Relaxed structures: Im-3m W(110) on P63/mmc YCuO2(10-10)

11 cells of W(110) on 2 of YCuO2(10-10), with [3-3-1] along [1-210]; the film is strained by +3.3% and −0.4% in the plane and −0.9% along its normal. The learned potential PET-MAD placed the film on the substrate, for up to three pairs of terminations. DFT then relaxed up to 6 Å on each side of the interface, with the rest of the substrate held and the rest of the film rigid, and the same atoms of each slab alone.

The interface (Cu24O48W66Y24), relaxed in r2SCAN+rVV10:
162
Lattice="7.0377 0 0 0 11.3472 0 0 0 43.2" pbc="T T F"
O 0.004 1.032 6.626
O 3.523 1.032 6.626
O 3.514 4.636 6.629
O 7.033 4.636 6.629
Cu 0.005 2.835 6.659
Cu 3.523 2.835 6.659
Y 1.762 0.182 7.553
Y 5.281 0.182 7.553
Y 1.755 5.492 7.553
Y 5.274 5.492 7.553
O 3.517 6.703 8.525
O 7.036 6.703 8.525
O 0.005 10.316 8.526
O 3.523 10.316 8.526
Cu 0.002 8.51 8.617
Cu 3.521 8.51 8.617
O 1.761 1.027 9.587
O 5.28 1.027 9.587
Cu 1.76 2.837 9.578
Cu 5.279 2.837 9.578
O 1.759 4.646 9.588
O 5.278 4.646 9.588
Y 3.518 5.713 10.573
Y 7.037 5.713 10.573
Y 0.001 11.309 10.572
Y 3.52 11.309 10.572
O 1.759 6.698 11.592
O 5.278 6.698 11.592
Cu 1.759 8.51 11.592
Cu 5.278 8.51 11.592
O 1.759 10.323 11.592
O 5.278 10.323 11.592
O 0 1.024 12.608
O 3.519 1.024 12.608
Cu 0 2.837 12.608
Cu 3.519 2.837 12.608
O 0 4.649 12.608
O 3.519 4.649 12.608
Y 1.759 0 13.624
Y 5.278 0 13.624
Y 1.759 5.674 13.624
Y 5.278 5.674 13.624
O 0 6.698 14.64
O 3.519 6.698 14.64
Cu 0 8.51 14.64
Cu 3.519 8.51 14.64
O 0 10.323 14.64
O 3.519 10.323 14.64
O 1.759 1.024 15.655
O 5.278 1.024 15.655
Cu 1.759 2.837 15.655
Cu 5.278 2.837 15.655
O 1.759 4.649 15.655
O 5.278 4.649 15.655
Y 0 0 16.671
Y 3.519 0 16.671
Y 0 5.674 16.671
Y 3.519 5.674 16.671
O 1.759 6.698 17.687
O 5.278 6.698 17.687
Cu 1.759 8.51 17.687
Cu 5.278 8.51 17.687
O 1.759 10.323 17.687
O 5.278 10.323 17.687
O 0.032 1.02 18.718
O 3.546 1.019 18.71
Cu 0 2.837 18.718
Cu 3.519 2.837 18.727
O 3.491 4.655 18.71
O 7.005 4.654 18.718
Y 1.725 5.713 19.724
Y 5.235 5.714 19.731
Y 1.802 11.307 19.73
Y 5.312 11.309 19.724
O 3.468 6.712 20.796
O 6.994 6.684 20.802
Cu 3.518 8.511 20.824
O 0.043 10.339 20.803
O 3.568 10.311 20.797
Cu 0 8.512 21.002
O 5.296 1.024 21.687
O 1.901 1.073 21.685
Cu 5.178 2.815 21.698
Cu 1.859 2.862 21.698
O 5.136 4.603 21.686
O 1.741 4.652 21.689
Y 0.103 0.267 22.72
Y 6.934 5.412 22.721
Y 3.609 0.054 22.812
Y 3.428 5.623 22.812
O 5.29 6.723 23.439
O 1.746 10.303 23.44
Cu 1.399 8.477 23.473
Cu 5.636 8.549 23.473
O 1.56 6.623 23.854
O 5.477 10.404 23.854
W 5.133 6.456 25.503
W 1.903 10.572 25.503
W 1.246 2.331 25.61
W 5.789 3.349 25.61
W 6.346 0.287 25.672
W 3.76 1.365 25.725
W 3.275 4.316 25.726
W 0.689 5.394 25.672
W 2.591 7.45 25.662
W 4.445 9.578 25.662
W 7.037 8.514 25.8
W 1.567 0.783 27.81
W 6.074 1.822 27.818
W 3.518 2.84 27.839
W 0.961 3.859 27.818
W 5.468 4.898 27.81
W 2.917 5.946 27.814
W 0.319 6.955 27.815
W 4.78 7.987 27.826
W 2.255 9.041 27.825
W 6.716 10.074 27.815
W 4.118 11.082 27.814
W 6.385 0.265 30.035
W 3.83 1.29 30.04
W 1.278 2.321 30.033
W 5.757 3.36 30.033
W 3.205 4.391 30.04
W 0.65 5.416 30.035
W 5.127 6.45 30.03
W 2.556 7.483 30.028
W 7.036 8.514 30.035
W 4.479 9.546 30.028
W 1.908 10.579 30.03
W 1.598 0.777 32.249
W 6.077 1.809 32.249
W 3.518 2.841 32.249
W 0.959 3.872 32.249
W 5.437 4.904 32.249
W 2.878 5.935 32.249
W 0.319 6.967 32.249
W 4.797 7.998 32.249
W 2.238 9.03 32.249
W 6.717 10.062 32.249
W 4.157 11.093 32.249
W 6.398 0.26 34.458
W 3.839 1.292 34.458
W 1.279 2.323 34.458
W 5.758 3.355 34.458
W 3.199 4.386 34.458
W 0.64 5.418 34.458
W 5.118 6.449 34.458
W 2.559 7.481 34.458
W 0 8.512 34.458
W 4.478 9.544 34.458
W 1.919 10.576 34.458
W 1.596 0.775 36.583
W 6.075 1.806 36.583
W 3.516 2.838 36.583
W 0.957 3.869 36.583
W 5.435 4.901 36.583
W 2.876 5.932 36.583
W 0.317 6.964 36.583
W 4.795 7.996 36.583
W 2.236 9.027 36.583
W 6.715 10.059 36.583
W 4.155 11.09 36.583

The strained slab of Im-3m W(110) alone (W66), relaxed in r2SCAN+rVV10:
66
Lattice="7.0377 0 0 0 11.3472 0 0 0 24" pbc="T T F"
W 6.394 0.265 6.53
W 3.835 1.296 6.53
W 1.276 2.328 6.53
W 5.754 3.36 6.53
W 3.196 4.391 6.53
W 0.635 5.423 6.53
W 5.115 6.455 6.53
W 2.556 7.486 6.53
W 7.034 8.517 6.53
W 4.475 9.549 6.53
W 1.915 10.581 6.53
W 1.595 0.781 8.665
W 6.074 1.813 8.665
W 3.514 2.844 8.665
W 0.955 3.876 8.665
W 5.434 4.907 8.665
W 2.874 5.939 8.665
W 0.315 6.97 8.665
W 4.794 8.002 8.666
W 2.235 9.034 8.665
W 6.713 10.065 8.665
W 4.154 11.097 8.665
W 6.393 0.266 10.892
W 3.834 1.297 10.892
W 1.275 2.329 10.892
W 5.754 3.36 10.892
W 3.194 4.392 10.892
W 0.635 5.423 10.892
W 5.114 6.455 10.892
W 2.555 7.486 10.892
W 7.033 8.518 10.892
W 4.474 9.55 10.892
W 1.915 10.581 10.892
W 1.595 0.782 13.109
W 6.074 1.813 13.109
W 3.514 2.845 13.109
W 0.955 3.876 13.109
W 5.434 4.908 13.109
W 2.875 5.939 13.109
W 0.316 6.971 13.109
W 4.794 8.002 13.109
W 2.235 9.034 13.109
W 6.713 10.066 13.109
W 4.154 11.097 13.109
W 6.394 0.264 15.318
W 3.835 1.296 15.318
W 1.276 2.327 15.318
W 5.755 3.359 15.318
W 3.196 4.39 15.318
W 0.636 5.422 15.318
W 5.115 6.454 15.318
W 2.556 7.485 15.318
W 7.034 8.517 15.318
W 4.475 9.548 15.318
W 1.916 10.58 15.318
W 1.593 0.779 17.443
W 6.072 1.81 17.443
W 3.512 2.842 17.443
W 0.953 3.873 17.443
W 5.432 4.905 17.443
W 2.873 5.937 17.443
W 0.314 6.968 17.443
W 4.792 8 17.443
W 2.233 9.031 17.443
W 6.711 10.063 17.443
W 4.152 11.094 17.443
